Relaxed structures: P63/m Si3N4(10-10) on Pnma YCrO3(001)

2 cells of Si3N4(10-10) on 1 of YCrO3(001), with [0001] along [100]; the film is strained by −1.0% and −4.8% in the plane and +1.8% along its normal. The learned potential PET-MAD placed the film on the substrate, for up to three pairs of terminations. DFT then relaxed up to 6 Å on each side of the interface, with the rest of the substrate held and the rest of the film rigid, and the same atoms of each slab alone.

The interface (14 Cr, 48 N, 42 O, 36 Si and 14 Y atoms), relaxed in r2SCAN+rVV10:
154
Lattice="5.5269 0 0 0 7.5238 0 0 0 51.2" pbc="T T F"
O 1.85 0.173 6.628
O 1.851 3.59 6.625
O 0.123 5.643 7.032
Y 2.945 1.884 7.414
Y 2.452 5.644 7.432
Cr 0.182 3.793 7.527
Cr 0.181 7.495 7.529
O 5.232 1.882 7.697
O 3.908 4.142 8.485
O 3.91 7.143 8.486
O 1.081 4.106 9.198
O 1.082 7.176 9.197
O 2.55 1.881 9.559
Y 5.151 5.642 9.966
Cr 2.779 3.77 10.108
Cr 2.78 7.517 10.107
Y 0.353 1.881 10.192
O 2.974 5.643 10.659
O 4.425 0.43 11.137
O 4.425 3.331 11.138
O 1.667 0.408 11.723
O 1.667 3.354 11.723
O 0.196 5.643 12.174
Y 3.141 1.881 12.636
Cr 0 0 12.731
Cr 0 3.762 12.731
Y 2.386 5.643 12.826
O 5.331 1.881 13.288
O 3.859 4.17 13.739
O 3.859 7.116 13.739
O 1.096 4.17 14.337
O 1.096 7.116 14.337
O 2.567 1.881 14.788
Y 5.15 5.643 15.249
Cr 2.764 0 15.345
Cr 2.764 3.762 15.345
Y 0.377 1.881 15.44
O 2.96 5.643 15.902
O 4.431 0.408 16.352
O 4.431 3.354 16.352
O 1.667 0.408 16.95
O 1.667 3.354 16.95
O 0.196 5.643 17.401
Y 3.141 1.881 17.863
Cr 0 0 17.958
Cr 0 3.762 17.958
Y 2.386 5.643 18.053
O 5.331 1.881 18.515
O 3.82 4.101 18.886
O 3.893 7.146 18.986
O 1.114 7.111 19.525
O 1.082 4.159 19.614
O 2.555 1.919 20.088
Cr 2.849 3.834 20.489
Y 0.312 1.866 20.642
Y 5.235 5.684 20.632
Cr 2.764 7.501 20.571
O 2.994 5.637 21.006
O 4.524 3.506 21.442
O 4.375 0.41 21.782
O 1.499 0.438 21.96
O 0.324 5.566 22.855
Cr 4.978 3.873 23.219
Cr 0.172 7.392 23.206
Y 2.859 1.406 23.375
O 0.986 2.866 23.386
O 3.478 3.362 24.034
O 4.358 0.167 24.544
O 1.608 7.443 24.542
Y 1.879 4.532 24.955
Si 1.631 0.005 26.197
Si 4.407 7.52 26.182
N 0.332 4.029 26.582
N 3.012 6.654 26.635
N 1.683 1.621 26.709
N 3.067 4.01 26.744
N 0.263 6.686 26.672
N 4.432 1.569 26.823
Si 0.286 2.482 27.257
Si 3.065 2.455 27.327
Si 0.272 5.287 27.713
Si 3.049 5.31 27.774
N 1.647 5.414 28.736
N 4.439 5.401 28.74
N 0.295 2.537 29.021
N 3.051 2.484 29.063
Si 1.667 2.571 30.042
Si 4.442 2.563 30.037
Si 1.664 5.528 30.448
Si 4.436 5.524 30.455
N 0.287 6.361 30.972
N 3.051 6.363 30.954
N 1.669 1.231 31.126
N 4.439 1.229 31.124
N 1.672 3.936 31.098
N 4.438 3.931 31.096
Si 0.29 0.402 31.654
Si 3.054 0.402 31.654
Si 1.672 3.731 32.812
Si 4.435 3.731 32.812
N 0.29 2.907 33.344
N 3.054 2.907 33.344
N 0.29 0.192 33.368
N 3.054 0.192 33.368
N 1.672 5.29 33.535
N 4.436 5.29 33.535
Si 0.29 6.134 34.034
Si 3.054 6.134 34.034
Si 0.289 1.56 34.411
Si 3.053 1.56 34.411
N 1.671 1.599 35.405
N 4.434 1.599 35.405
N 0.289 6.292 35.756
N 3.052 6.292 35.756
Si 1.671 6.335 36.749
Si 4.434 6.335 36.749
Si 1.67 1.761 37.126
Si 4.433 1.761 37.126
N 0.288 2.607 37.622
N 3.051 2.607 37.622
N 1.67 0.179 37.794
N 4.433 0.179 37.794
N 1.671 4.989 37.819
N 4.435 4.989 37.819
Si 0.29 4.164 38.349
Si 3.054 4.164 38.349
Si 1.672 7.493 39.508
Si 4.435 7.493 39.508
N 0.29 6.668 40.032
N 3.054 6.668 40.032
N 0.29 3.951 40.073
N 3.054 3.951 40.073
N 1.671 1.519 40.239
N 4.434 1.519 40.239
Si 0.289 2.363 40.726
Si 3.053 2.363 40.726
Si 0.289 5.331 41.099
Si 3.053 5.331 41.099
N 1.671 5.4 42.094
N 4.434 5.4 42.094
N 0.288 2.477 42.462
N 3.051 2.477 42.462
Si 1.67 2.736 43.452
Si 4.434 2.736 43.452
Si 1.67 5.392 43.838
Si 4.434 5.392 43.838
N 0.288 6.329 44.313
N 3.052 6.329 44.313
Si 0.291 0.4 44.499
Si 3.054 0.4 44.499
N 1.672 1.256 44.507
N 4.436 1.256 44.507
N 1.665 3.936 44.545
N 4.429 3.936 44.545

The strained slab of P63/m Si3N4(10-10) alone (48 N and 36 Si atoms), relaxed in r2SCAN+rVV10:
84
Lattice="5.5269 0 0 0 7.5238 0 0 0 32" pbc="T T F"
N 0.345 3.694 7.047
N 3.049 3.694 7.046
N 0.308 6.438 6.958
N 3.083 6.437 6.957
Si 4.459 7.3 6.995
N 4.46 1.334 7.433
N 1.696 1.237 7.61
Si 1.696 7.108 7.612
Si 0.329 2.281 7.825
Si 3.063 2.281 7.825
Si 0.266 4.979 7.996
Si 3.126 4.979 7.995
N 1.696 5.606 8.944
N 4.459 5.271 9.076
N 0.308 2.5 9.56
N 3.084 2.5 9.56
Si 1.696 2.575 10.513
Si 4.459 2.59 10.527
Si 4.46 5.529 10.788
Si 1.696 5.582 10.775
N 0.308 6.419 11.26
N 3.084 6.419 11.26
N 1.696 4.002 11.482
N 4.459 3.981 11.534
N 1.696 1.26 11.602
N 4.46 1.259 11.603
Si 0.314 0.416 12.073
Si 3.078 0.416 12.073
Si 1.696 3.745 13.231
Si 4.46 3.745 13.231
N 0.315 0.205 13.787
N 3.078 0.205 13.787
N 0.315 2.92 13.763
N 3.078 2.92 13.763
N 1.697 5.303 13.954
N 4.46 5.303 13.954
Si 0.315 6.147 14.453
Si 3.078 6.147 14.453
Si 0.313 1.573 14.83
Si 3.077 1.573 14.83
N 1.695 1.613 15.824
N 4.458 1.613 15.824
N 0.313 6.306 16.175
N 3.077 6.306 16.175
Si 1.695 6.349 17.168
Si 4.459 6.349 17.168
Si 1.694 1.774 17.545
Si 4.458 1.774 17.545
N 0.312 2.621 18.041
N 3.075 2.621 18.041
N 1.694 0.193 18.213
N 4.458 0.193 18.213
N 1.696 5.003 18.238
N 4.459 5.003 18.238
Si 0.314 4.178 18.768
Si 3.078 4.178 18.768
Si 1.696 7.507 19.927
Si 4.46 7.507 19.927
N 0.314 3.964 20.492
N 3.078 3.964 20.492
N 0.315 6.682 20.451
N 3.078 6.682 20.451
N 1.695 1.532 20.658
N 4.459 1.532 20.658
Si 0.314 2.377 21.145
Si 3.077 2.377 21.145
Si 0.314 5.345 21.518
Si 3.077 5.345 21.518
N 1.695 5.413 22.513
N 4.458 5.413 22.513
N 0.312 2.491 22.881
N 3.075 2.491 22.881
Si 1.694 2.749 23.871
Si 4.458 2.749 23.871
Si 1.694 5.405 24.257
Si 4.458 5.405 24.257
N 0.313 6.343 24.732
N 3.076 6.343 24.732
Si 0.315 0.414 24.918
Si 3.079 0.414 24.918
N 1.696 1.27 24.926
N 4.46 1.27 24.926
N 1.69 3.949 24.964
N 4.453 3.949 24.964
